Relaxed structures from a DFT study of the 180° domain wall on (010) in polar orthorhombic (Pca21) Hf0.250Zr0.750O2

They can include metastable forms and reference structures, such as a clean host or a free molecule. Learned potentials proposed many of the starting structures, and made any amorphous part.

The alloy with the wall at one place (14 Hf, 112 O and 42 Zr atoms), relaxed in r2SCAN+rVV10:
168
Lattice="5.0729 5.2603 -0.0001 -5.0729 5.2603 0.0003 -0.001 0.0008 35.2842" pbc="T T T"
O -1.238 1.373 0.228
O -3.763 6.514 0.224
O 1.317 6.511 0.219
O -1.218 6.629 0.214
Zr 0.07 2.808 1.158
Zr -2.463 5.079 1.16
Hf 2.612 5.084 1.156
Zr 0.077 8.064 1.162
O -3.108 3.306 2.139
O 1.966 3.315 2.124
O -0.572 4.598 2.117
O -0.582 9.861 2.121
O -0.569 1.97 2.901
O -3.101 5.939 2.897
O 1.986 5.942 2.893
O -0.565 7.222 2.895
Zr 0.094 0.169 3.859
Zr 0.1 5.433 3.858
Zr -2.444 7.725 3.862
Hf 2.638 7.715 3.865
O -1.171 3.854 4.824
O -3.705 4.015 4.823
O 1.362 4.025 4.836
O -1.166 9.12 4.834
O -1.171 1.241 5.236
O -1.163 6.496 5.24
O -3.712 6.662 5.243
O 1.368 6.669 5.232
Hf 0.094 2.801 6.198
Zr -2.442 5.091 6.202
Zr 2.632 5.094 6.207
Hf 0.1 8.058 6.197
O -3.145 3.312 7.189
O 1.924 3.314 7.191
O -0.592 4.553 7.186
O -0.592 9.813 7.189
O -0.586 1.931 7.903
O -3.115 5.941 7.919
O 1.955 5.942 7.92
O -0.58 7.195 7.903
Zr 0.101 0.163 8.899
Zr 0.103 5.42 8.902
Zr -2.43 7.727 8.897
Zr 2.639 7.724 8.903
O -1.156 3.85 9.881
O -3.696 4.034 9.883
O 1.383 4.042 9.891
O -1.162 9.118 9.89
O -1.16 1.217 10.281
O -1.156 6.484 10.272
O -3.694 6.669 10.27
O 1.385 6.658 10.283
Zr 0.106 2.792 11.258
Zr -2.435 5.099 11.256
Hf 2.649 5.09 11.254
Zr 0.105 8.053 11.259
O -3.122 3.322 12.243
O 1.957 3.329 12.241
O -0.593 4.565 12.248
O -0.595 9.833 12.254
O -0.577 1.934 12.975
O -3.143 5.952 12.965
O 1.95 5.953 12.954
O -0.593 7.194 12.966
Hf 0.104 0.169 13.958
Zr 0.104 5.424 13.957
Zr -2.435 7.73 13.958
Zr 2.639 7.722 13.952
O -1.161 3.856 14.933
O -3.701 4.038 14.923
O 1.379 4.031 14.933
O -1.153 9.128 14.927
O -1.155 1.223 15.327
O -1.161 6.494 15.334
O -3.702 6.656 15.327
O 1.379 6.66 15.33
Zr 0.099 2.793 16.308
Zr -2.436 5.091 16.307
Zr 2.645 5.096 16.308
Zr 0.109 8.064 16.308
O -3.08 3.297 17.272
O 1.978 3.303 17.273
O -0.553 4.589 17.271
O -0.552 9.848 17.284
O -0.582 1.955 18.049
O -3.127 5.93 18.04
O 1.967 5.94 18.045
O -0.576 7.218 18.041
Hf 0.077 0.18 19.015
Zr 0.078 5.436 19.005
Zr -2.461 7.716 19.006
Hf 2.617 7.708 19.012
O -1.231 3.991 19.937
O 3.85 4.019 19.948
O 1.309 9.145 19.925
O 1.318 3.892 19.956
O -1.203 1.252 20.386
O -1.196 6.515 20.39
O -3.741 6.629 20.384
O 1.352 6.636 20.397
Zr 0.038 2.806 21.332
Zr -2.495 5.08 21.327
Hf 2.574 5.085 21.322
Zr 0.042 8.069 21.325
O -1.851 3.307 22.305
O -4.386 4.598 22.285
O 0.694 4.604 22.288
O -1.854 8.576 22.292
O 0.678 1.963 23.066
O -1.855 5.943 23.061
O 3.2 5.944 23.056
O 0.679 7.235 23.072
Zr 0.014 0.171 24.023
Zr 0.018 5.431 24.03
Zr -2.513 7.722 24.03
Hf 2.546 7.717 24.03
O 1.283 3.866 24.994
O -1.264 4.028 24.99
O 3.827 4.022 25.001
O 1.288 9.119 24.998
O -1.258 1.405 25.388
O -3.786 6.484 25.406
O 1.283 6.506 25.405
O -1.252 6.655 25.422
Zr 0.017 2.795 26.369
Hf -2.523 5.086 26.364
Zr 2.556 5.097 26.373
Hf 0.018 8.063 26.366
O -4.362 4.568 27.348
O -1.835 3.329 27.352
O 0.71 4.568 27.357
O -1.814 8.581 27.358
O 0.693 1.944 28.087
O -1.853 5.945 28.079
O 3.239 5.954 28.08
O 0.694 7.201 28.072
Zr 0.017 0.162 29.071
Zr 0.006 5.428 29.064
Zr -2.523 7.726 29.068
Zr 2.547 7.728 29.067
O 1.272 3.861 30.048
O -1.265 4.032 30.047
O 3.81 4.033 30.047
O 1.272 9.118 30.045
O -1.265 1.399 30.445
O 1.27 6.492 30.442
O -1.264 6.662 30.445
O -3.8 6.491 30.45
Zr 0.003 2.801 31.424
Zr -2.526 5.092 31.426
Zr 2.541 5.096 31.422
Zr 0.011 8.055 31.424
O -1.882 3.298 32.392
O -4.408 4.589 32.386
O 0.663 4.589 32.398
O -1.864 8.567 32.391
O 0.69 1.958 33.157
O -1.834 5.932 33.156
O 3.22 5.942 33.159
O 0.692 7.215 33.165
Zr 0.034 0.176 34.123
Hf 0.035 5.439 34.13
Zr -2.499 7.717 34.123
Hf 2.567 7.708 34.127
O -1.197 3.884 35.042
O -3.729 3.992 35.054
O 1.336 4.019 35.064
O -1.206 9.153 35.074

The alloy with the wall at one place (14 Hf, 112 O and 42 Zr atoms), relaxed in r2SCAN+rVV10:
168
Lattice="5.0729 5.2603 0 -5.0729 5.2603 0.0001 -0.0003 0.0007 35.2841" pbc="T T T"
O -1.282 1.364 0.228
O -3.819 6.508 0.221
O 1.27 6.519 0.23
O -1.277 6.64 0.226
Zr 0.021 2.804 1.167
Zr -2.517 5.08 1.163
Hf 2.562 5.085 1.163
Zr 0.023 8.069 1.165
O -3.164 3.309 2.143
O 1.92 3.313 2.129
O -0.62 4.6 2.122
O 4.437 4.602 2.125
O -0.62 1.973 2.909
O -3.155 5.941 2.897
O 1.934 5.945 2.895
O -0.614 7.224 2.904
Zr 0.045 0.166 3.865
Zr 0.047 5.435 3.863
Zr -2.493 7.723 3.869
Hf 2.584 7.715 3.867
O -1.233 3.867 4.827
O -3.754 4.021 4.833
O 1.314 4.028 4.833
O -1.215 9.117 4.839
O 1.319 1.387 5.249
O 3.846 6.496 5.23
O 1.314 6.673 5.236
O -1.219 6.493 5.255
Zr 0.039 2.796 6.206
Hf -2.491 5.088 6.2
Zr 2.58 5.094 6.211
Hf 0.05 8.062 6.203
O -3.187 3.324 7.187
O 1.886 3.324 7.196
O -0.662 4.57 7.191
O -0.636 9.825 7.187
O -0.641 1.938 7.918
O -3.165 5.948 7.911
O 1.9 5.95 7.922
O -0.624 7.206 7.915
Zr 0.053 0.162 8.906
Zr 0.045 5.426 8.903
Zr -2.484 7.723 8.905
Zr 2.582 7.73 8.905
O -1.212 3.857 9.884
O -3.747 4.031 9.887
O 1.323 4.033 9.88
O -1.211 9.12 9.882
O 1.325 1.399 10.28
O -1.211 6.491 10.283
O 3.861 6.491 10.282
O 1.324 6.662 10.283
Zr 0.05 2.798 11.26
Zr -2.48 5.09 11.265
Zr 2.584 5.096 11.257
Zr 0.055 8.057 11.262
O -3.14 3.303 12.235
O 1.931 3.301 12.22
O -0.597 4.591 12.23
O -0.613 9.846 12.228
O -0.644 1.96 12.996
O -3.17 5.937 12.991
O 1.902 5.936 12.997
O -0.621 7.211 12.998
Zr 0.019 0.176 13.962
Hf 0.029 5.439 13.965
Zr -2.512 7.717 13.959
Hf 2.561 7.706 13.965
O 1.258 3.903 14.894
O -1.28 4 14.882
O 3.792 4.01 14.909
O 1.263 9.132 14.893
O 1.286 1.379 15.34
O -1.244 6.508 15.336
O 3.812 6.518 15.346
O 1.291 6.623 15.342
Zr -0.014 2.809 16.28
Zr -2.547 5.079 16.279
Hf 2.519 5.085 16.278
Zr -0.011 8.064 16.282
O 3.163 3.313 17.245
O 0.645 4.601 17.241
O 0.63 9.858 17.237
O -1.902 3.307 17.258
O 0.624 1.962 18.015
O -1.908 5.94 18.016
O 3.146 5.941 18.014
O 0.633 7.229 18.022
Zr -0.039 0.172 18.977
Zr -0.033 5.43 18.982
Zr -2.57 7.725 18.983
Hf 2.497 7.716 18.985
O -1.307 4.016 19.944
O 1.232 9.114 19.944
O 1.227 3.86 19.955
O 3.772 4.025 19.956
O -1.307 1.409 20.352
O -3.848 6.496 20.36
O 1.232 6.502 20.357
O -1.299 6.662 20.364
Hf -0.039 2.798 21.318
Zr -2.57 5.091 21.324
Zr 2.502 5.094 21.328
Hf -0.033 8.061 21.319
O -1.866 3.312 22.31
O 0.652 4.554 22.309
O -1.862 8.574 22.312
O 0.654 9.813 22.308
O 0.643 1.934 23.023
O -1.897 5.941 23.041
O 3.18 5.943 23.04
O 0.647 7.192 23.024
Zr -0.041 0.161 24.021
Zr -0.04 5.423 24.023
Zr -2.58 7.727 24.019
Zr 2.494 7.725 24.024
O 1.224 3.857 25.008
O -1.317 4.033 25.006
O 3.752 4.044 25.011
O 1.217 9.112 25.006
O -1.323 1.399 25.403
O -3.857 6.485 25.393
O 1.223 6.478 25.403
O -1.318 6.668 25.392
Zr -0.042 2.79 26.379
Zr -2.582 5.098 26.38
Hf 2.492 5.091 26.374
Zr -0.047 8.057 26.382
O -1.884 3.326 27.369
O 3.171 3.325 27.358
O 0.664 4.571 27.367
O 0.646 9.828 27.378
O 0.644 1.93 28.092
O 3.195 5.949 28.077
O -1.881 5.956 28.085
O 0.649 7.199 28.092
Hf -0.048 0.172 29.079
Zr -0.038 5.422 29.079
Zr -2.577 7.728 29.079
Zr 2.495 7.726 29.074
O 3.762 4.039 30.043
O 1.215 9.128 30.045
O 1.222 3.857 30.058
O -1.317 4.031 30.057
O -1.311 1.395 30.444
O -3.857 6.486 30.448
O 1.224 6.492 30.456
O -1.315 6.662 30.455
Zr -0.048 2.796 31.432
Zr -2.585 5.093 31.43
Zr 2.499 5.095 31.429
Zr -0.038 8.063 31.428
O -1.928 3.3 32.4
O 3.152 3.302 32.388
O 0.622 4.585 32.397
O 0.605 9.853 32.4
O 0.629 1.952 33.167
O -1.897 5.936 33.161
O 3.181 5.938 33.166
O 0.652 7.221 33.164
Hf -0.021 0.179 34.135
Zr -0.011 5.437 34.13
Zr -2.552 7.717 34.127
Hf 2.519 7.708 34.134
O -1.254 3.873 35.062
O -3.785 4 35.051
O 1.29 4.011 35.077
O -1.249 9.164 35.063

The alloy with the wall at one place (14 Hf, 112 O and 42 Zr atoms), relaxed in r2SCAN+rVV10:
168
Lattice="5.0729 5.2603 0 -5.0729 5.2603 0 -0.0007 0.0012 35.2841" pbc="T T T"
O -1.288 1.364 0.229
O -3.825 6.508 0.222
O 1.264 6.518 0.231
O -1.282 6.641 0.227
Zr 0.015 2.805 1.167
Zr -2.522 5.08 1.163
Hf 2.556 5.085 1.163
Zr 0.017 8.07 1.165
O -3.167 3.307 2.141
O 1.917 3.312 2.127
O -0.624 4.602 2.12
O 4.433 4.603 2.123
O -0.626 1.974 2.912
O -3.16 5.939 2.9
O 1.929 5.943 2.897
O -0.62 7.226 2.906
Zr 0.035 0.167 3.866
Zr 0.037 5.437 3.864
Zr -2.502 7.722 3.869
Hf 2.574 7.715 3.868
O -1.243 3.873 4.82
O -3.763 4.016 4.826
O 1.304 4.023 4.826
O -1.225 9.123 4.833
O 3.837 6.504 5.235
O 1.305 6.665 5.239
O 1.31 1.38 5.253
O -1.228 6.501 5.26
Zr 0.032 2.8 6.202
Hf -2.497 5.084 6.197
Zr 2.574 5.09 6.207
Hf 0.044 8.066 6.199
O -3.165 3.306 7.161
O 1.906 3.308 7.171
O -0.641 4.588 7.165
O -0.615 9.843 7.162
O -0.629 1.959 7.938
O -3.155 5.928 7.93
O 1.91 5.929 7.941
O -0.615 7.226 7.933
Zr 0.023 0.173 8.905
Zr 0.015 5.437 8.902
Zr -2.514 7.713 8.903
Zr 2.553 7.719 8.904
O 3.796 4.003 9.85
O 1.257 3.888 9.853
O -1.28 4.003 9.852
O 1.258 9.147 9.851
O 1.288 1.372 10.288
O -1.248 6.518 10.288
O 3.823 6.518 10.289
O 1.287 6.633 10.29
Zr -0.014 2.806 11.238
Zr -2.544 5.084 11.24
Zr 2.523 5.088 11.234
Zr -0.007 8.063 11.237
O -1.91 3.297 12.21
O 3.178 3.304 12.205
O 0.632 4.59 12.214
O 0.636 9.852 12.202
O 0.637 1.955 12.97
O -1.886 5.935 12.971
O 3.166 5.942 12.972
O 0.639 7.213 12.979
Zr -0.032 0.169 13.938
Hf -0.033 5.433 13.941
Zr -2.565 7.726 13.937
Hf 2.501 7.711 13.94
O 1.235 3.878 14.904
O -1.3 4.022 14.889
O 3.768 4.035 14.915
O 1.242 9.114 14.9
O -1.31 1.4 15.316
O -3.835 6.494 15.311
O 1.244 6.483 15.307
O -1.291 6.655 15.307
Zr -0.029 2.797 16.279
Zr -2.558 5.091 16.279
Hf 2.506 5.095 16.277
Zr -0.023 8.057 16.283
O -1.876 3.329 17.279
O 3.192 3.334 17.266
O -4.415 4.579 17.26
O 0.672 4.581 17.263
O 0.659 1.945 17.991
O -1.872 5.959 17.992
O 3.181 5.96 17.99
O 0.669 7.212 17.997
Zr -0.033 0.169 18.975
Zr -0.027 5.425 18.978
Zr -2.564 7.73 18.98
Hf 2.505 7.721 18.983
O 1.235 9.107 19.949
O 1.23 3.853 19.961
O -1.304 4.024 19.95
O 3.774 4.034 19.962
O -1.305 1.415 20.348
O -3.847 6.491 20.355
O 1.234 6.497 20.351
O -1.298 6.668 20.358
Hf -0.037 2.798 21.32
Zr -2.568 5.093 21.325
Zr 2.503 5.096 21.33
Hf -0.031 8.06 21.32
O -1.861 3.314 22.314
O 0.657 4.553 22.313
O -1.857 8.576 22.316
O 0.659 9.812 22.311
O 0.649 1.932 23.022
O -1.891 5.943 23.04
O 3.186 5.946 23.039
O 0.653 7.19 23.023
Zr -0.039 0.16 24.022
Zr -0.038 5.423 24.024
Zr -2.578 7.729 24.02
Zr 2.496 7.726 24.025
O 1.225 3.857 25.01
O -1.316 4.034 25.008
O 3.753 4.045 25.013
O 1.218 9.111 25.008
O -1.322 1.4 25.404
O -3.856 6.485 25.394
O 1.224 6.478 25.404
O -1.317 6.669 25.393
Zr -0.042 2.791 26.38
Zr -2.582 5.098 26.381
Hf 2.492 5.092 26.375
Zr -0.047 8.057 26.383
O -1.884 3.327 27.37
O 3.171 3.325 27.359
O 0.664 4.571 27.369
O 0.645 9.829 27.379
O 0.643 1.931 28.093
O 3.194 5.95 28.078
O -1.882 5.956 28.086
O 0.647 7.199 28.093
Hf -0.05 0.172 29.08
Zr -0.04 5.422 29.08
Zr -2.579 7.728 29.08
Zr 2.493 7.726 29.075
O 3.759 4.04 30.043
O 1.212 9.129 30.046
O 1.219 3.858 30.059
O -1.32 4.032 30.058
O -1.314 1.395 30.445
O -3.86 6.486 30.449
O 1.221 6.493 30.458
O -1.318 6.662 30.456
Zr -0.051 2.796 31.433
Zr -2.589 5.093 31.431
Zr 2.495 5.096 31.429
Zr -0.042 8.063 31.429
O -1.933 3.3 32.401
O 3.148 3.302 32.388
O 0.617 4.586 32.398
O 0.601 9.854 32.4
O 0.624 1.952 33.169
O -1.903 5.936 33.162
O 3.176 5.938 33.168
O 0.646 7.222 33.166
Hf -0.026 0.18 34.135
Zr -0.016 5.437 34.131
Zr -2.557 7.718 34.127
Hf 2.514 7.708 34.135
O -1.26 3.874 35.062
O -3.792 4 35.052
O 1.284 4.012 35.077
O -1.256 9.165 35.063

The alloy with the wall at one place (14 Hf, 112 O and 42 Zr atoms), relaxed in r2SCAN+rVV10:
168
Lattice="5.0729 5.2603 0 -5.0729 5.2603 0 -0.0007 0.0012 35.2841" pbc="T T T"
O -1.23 1.363 0.222
O -3.768 6.507 0.215
O 1.322 6.518 0.224
O -1.225 6.639 0.221
Zr 0.073 2.803 1.161
Zr -2.465 5.079 1.156
Hf 2.614 5.084 1.156
Zr 0.075 8.068 1.158
O -3.113 3.309 2.138
O 1.971 3.313 2.124
O -0.569 4.599 2.116
O -0.585 9.861 2.12
O -0.569 1.972 2.903
O -3.103 5.94 2.891
O 1.986 5.944 2.889
O -0.563 7.223 2.898
Zr 0.097 0.165 3.858
Zr 0.099 5.434 3.857
Zr -2.44 7.722 3.862
Hf 2.636 7.715 3.861
O -1.18 3.866 4.823
O -3.701 4.021 4.829
O 1.367 4.028 4.829
O -1.162 9.116 4.835
O -1.175 1.234 5.224
O -1.167 6.491 5.25
O -3.701 6.648 5.243
O 1.367 6.673 5.23
Zr 0.091 2.794 6.201
Hf -2.439 5.088 6.195
Zr 2.633 5.094 6.206
Hf 0.102 8.061 6.198
O -3.139 3.326 7.186
O 1.933 3.326 7.195
O -0.614 4.567 7.19
O -0.588 9.822 7.186
O -0.591 1.935 7.911
O -3.115 5.95 7.904
O 1.95 5.951 7.915
O -0.574 7.204 7.908
Zr 0.11 0.16 8.901
Zr 0.101 5.424 8.898
Zr -2.428 7.725 8.899
Zr 2.638 7.731 8.9
O -1.156 3.851 9.888
O -3.69 4.037 9.892
O 1.379 4.039 9.884
O -1.154 9.114 9.887
O -1.155 1.222 10.274
O -1.154 6.483 10.275
O -3.691 6.667 10.273
O 1.381 6.669 10.275
Zr 0.103 2.793 11.262
Zr -2.426 5.095 11.266
Zr 2.637 5.101 11.258
Zr 0.108 8.052 11.263
O 1.953 3.32 12.245
O -3.117 3.322 12.259
O -0.574 4.573 12.254
O -0.591 9.826 12.252
O -0.613 1.938 12.973
O -3.14 5.957 12.968
O 1.934 5.957 12.975
O -0.59 7.192 12.976
Zr 0.092 0.164 13.96
Hf 0.102 5.431 13.964
Zr -2.44 7.726 13.959
Hf 2.634 7.717 13.964
O -1.168 3.861 14.911
O -3.7 4.017 14.922
O 1.367 4.044 14.929
O -1.174 9.125 14.941
O -1.18 1.235 15.338
O -1.163 6.487 15.327
O -3.707 6.659 15.335
O 1.373 6.651 15.334
Zr 0.093 2.804 16.302
Zr -2.439 5.089 16.301
Hf 2.636 5.088 16.3
Zr 0.102 8.056 16.306
O -3.095 3.307 17.277
O 1.977 3.317 17.266
O -0.56 4.597 17.26
O -0.572 9.86 17.264
O -0.581 1.974 18.045
O -3.113 5.937 18.038
O 1.975 5.942 18.033
O -0.577 7.223 18.037
Zr 0.071 0.178 19.002
Zr 0.078 5.439 19.001
Zr -2.467 7.718 19.005
Hf 2.613 7.71 19.008
O 1.306 3.884 19.946
O -1.227 3.994 19.934
O 3.852 4.002 19.949
O 1.311 9.135 19.937
O -1.2 1.268 20.389
O -1.192 6.52 20.393
O -3.74 6.639 20.392
O 1.338 6.643 20.382
Hf 0.031 2.809 21.318
Zr -2.499 5.08 21.323
Zr 2.574 5.084 21.327
Hf 0.037 8.068 21.316
O -1.836 3.291 22.286
O -4.389 4.572 22.285
O 0.682 4.574 22.287
O -1.833 8.553 22.288
O 0.663 1.953 23.048
O 0.669 7.21 23.047
O -1.875 5.922 23.063
O 3.2 5.924 23.065
Zr 0.01 0.165 24.021
Zr 0.012 5.428 24.024
Zr -2.528 7.722 24.019
Zr 2.546 7.72 24.024
O 1.279 3.865 24.999
O -1.261 4.024 24.997
O 3.807 4.035 25.002
O 1.272 9.119 24.997
O -1.268 1.392 25.407
O -3.801 6.49 25.396
O 1.279 6.484 25.407
O -1.262 6.662 25.395
Zr 0.014 2.791 26.372
Zr -2.527 5.096 26.373
Hf 2.547 5.09 26.368
Zr 0.009 8.058 26.376
O -1.833 3.324 27.361
O -4.376 4.569 27.37
O 0.715 4.572 27.36
O -1.851 8.583 27.351
O 0.692 1.932 28.09
O 3.243 5.946 28.075
O -1.833 5.952 28.083
O 0.696 7.2 28.09
Hf 0.004 0.172 29.073
Zr 0.014 5.422 29.074
Zr -2.525 7.726 29.073
Zr 2.547 7.724 29.069
O 3.815 4.038 30.037
O 1.268 9.128 30.039
O 1.274 3.858 30.052
O -1.264 4.03 30.051
O -1.259 1.394 30.439
O -3.805 6.486 30.443
O 1.276 6.492 30.452
O -1.263 6.661 30.451
Zr 0.005 2.795 31.426
Zr -2.533 5.092 31.424
Zr 2.551 5.094 31.422
Zr 0.014 8.062 31.422
O -1.876 3.299 32.394
O -4.416 4.592 32.394
O 0.674 4.584 32.392
O -1.868 8.561 32.382
O 0.681 1.951 33.162
O -1.846 5.934 33.155
O 3.233 5.936 33.161
O 0.703 7.221 33.159
Hf 0.031 0.179 34.128
Zr 0.04 5.436 34.124
Zr -2.501 7.716 34.12
Hf 2.571 7.707 34.127
O -3.734 3.999 35.046
O -1.203 3.873 35.056
O 1.341 4.011 35.071
O -1.198 9.164 35.057

The alloy with the wall at one place (14 Hf, 112 O and 42 Zr atoms), relaxed in r2SCAN+rVV10:
168
Lattice="5.0729 5.2603 0 -5.0729 5.2603 0 -0.0007 0.0012 35.2841" pbc="T T T"
O -1.224 1.364 0.224
O -3.762 6.508 0.217
O 1.328 6.518 0.226
O -1.219 6.64 0.222
Zr 0.079 2.804 1.161
Zr -2.458 5.08 1.157
Hf 2.62 5.085 1.157
Zr 0.081 8.069 1.159
O -3.106 3.309 2.138
O 1.978 3.313 2.123
O -0.562 4.6 2.116
O -0.578 9.862 2.119
O -0.562 1.973 2.904
O -3.097 5.94 2.892
O 1.992 5.945 2.89
O -0.556 7.225 2.899
Zr 0.103 0.166 3.859
Zr 0.105 5.435 3.857
Zr -2.435 7.723 3.863
Hf 2.642 7.716 3.861
O -1.175 3.867 4.823
O -3.696 4.022 4.829
O 1.372 4.029 4.828
O -1.157 9.118 4.834
O -1.169 1.235 5.225
O -3.696 6.649 5.243
O 1.372 6.674 5.23
O -1.162 6.493 5.25
Zr 0.096 2.796 6.201
Hf -2.434 5.09 6.195
Zr 2.637 5.096 6.206
Hf 0.107 8.062 6.198
O -3.134 3.328 7.186
O 1.939 3.328 7.194
O -0.609 4.569 7.189
O -0.583 9.823 7.185
O -0.586 1.937 7.911
O -3.11 5.95 7.905
O 1.955 5.952 7.915
O -0.569 7.206 7.908
Zr 0.113 0.162 8.901
Zr 0.104 5.426 8.898
Zr -2.425 7.726 8.899
Zr 2.641 7.733 8.9
O -1.153 3.853 9.888
O -3.687 4.039 9.892
O 1.382 4.04 9.884
O -1.151 9.115 9.886
O -1.153 1.222 10.273
O -1.152 6.484 10.274
O -3.689 6.669 10.271
O 1.383 6.672 10.274
Zr 0.105 2.794 11.261
Zr -2.425 5.097 11.266
Zr 2.638 5.103 11.257
Zr 0.109 8.053 11.262
O 1.95 3.324 12.247
O -3.12 3.326 12.262
O -0.577 4.572 12.255
O -0.594 9.826 12.254
O -0.615 1.938 12.969
O -3.142 5.961 12.964
O 1.932 5.96 12.972
O -0.591 7.192 12.973
Zr 0.093 0.164 13.959
Hf 0.103 5.431 13.962
Zr -2.439 7.729 13.957
Hf 2.636 7.719 13.963
O -1.166 3.857 14.917
O -3.698 4.024 14.929
O 1.368 4.051 14.935
O -1.172 9.121 14.947
O -1.18 1.228 15.333
O -1.162 6.48 15.322
O -3.706 6.668 15.33
O 1.374 6.66 15.329
Zr 0.09 2.8 16.305
Zr -2.443 5.096 16.305
Hf 2.632 5.095 16.304
Zr 0.099 8.053 16.309
O -3.128 3.327 17.305
O 1.944 3.336 17.291
O -0.592 4.58 17.286
O -0.606 9.843 17.29
O -0.605 1.954 18.023
O -3.138 5.959 18.018
O 1.95 5.962 18.014
O -0.601 7.205 18.017
Zr 0.086 0.167 19.004
Zr 0.092 5.43 19.003
Zr -2.452 7.73 19.007
Hf 2.629 7.72 19.009
O -1.178 3.852 19.971
O -3.711 4.019 19.97
O 1.356 4.029 19.981
O -1.172 9.118 19.981
O -1.175 1.244 20.381
O -1.168 6.499 20.385
O -3.716 6.661 20.39
O 1.363 6.668 20.377
Hf 0.093 2.804 21.344
Zr -2.444 5.088 21.348
Hf 0.099 8.062 21.342
Zr 2.63 5.091 21.353
O -3.122 3.296 22.314
O 1.949 3.297 22.314
O -0.566 4.572 22.309
O -0.567 9.833 22.311
O -0.576 1.952 23.068
O -3.103 5.921 23.09
O 1.964 5.925 23.088
O -0.571 7.216 23.069
Zr 0.069 0.174 24.047
Zr 0.07 5.434 24.048
Zr -2.462 7.717 24.047
Zr 2.608 7.713 24.053
O 1.316 3.893 24.999
O -1.225 3.999 24.992
O 3.843 4.008 24.996
O 1.308 9.144 24.997
O -1.201 1.251 25.436
O -1.197 6.517 25.43
O -3.736 6.635 25.432
O 1.344 6.625 25.447
Zr 0.043 2.805 26.378
Zr -2.5 5.086 26.377
Hf 2.574 5.082 26.371
Zr 0.037 8.068 26.382
O -1.846 3.303 27.343
O 0.702 4.593 27.346
O -1.864 8.564 27.333
O -4.39 4.59 27.354
O 0.669 1.951 28.119
O -1.856 5.934 28.112
O 3.221 5.929 28.104
O 0.673 7.219 28.12
Hf 0.01 0.176 29.081
Zr 0.02 5.427 29.081
Zr -2.519 7.722 29.078
Zr 2.554 7.72 29.075
O -1.255 4.022 30.049
O 3.824 4.03 30.035
O 1.277 9.136 30.037
O 1.284 3.865 30.05
O -1.249 1.388 30.449
O -3.795 6.491 30.452
O 1.286 6.498 30.462
O -1.254 6.656 30.46
Zr 0.015 2.796 31.427
Zr -2.523 5.091 31.425
Zr 2.561 5.093 31.424
Zr 0.024 8.064 31.423
O -1.871 3.298 32.394
O -4.411 4.594 32.394
O 0.679 4.586 32.391
O -1.863 8.56 32.382
O 0.684 1.954 33.166
O -1.843 5.933 33.159
O 3.236 5.935 33.165
O 0.706 7.223 33.163
Hf 0.037 0.179 34.129
Zr 0.047 5.437 34.125
Zr -2.494 7.717 34.122
Hf 2.577 7.707 34.129
O -3.728 4 35.046
O -1.197 3.873 35.056
O 1.348 4.012 35.071
O -1.192 9.164 35.058
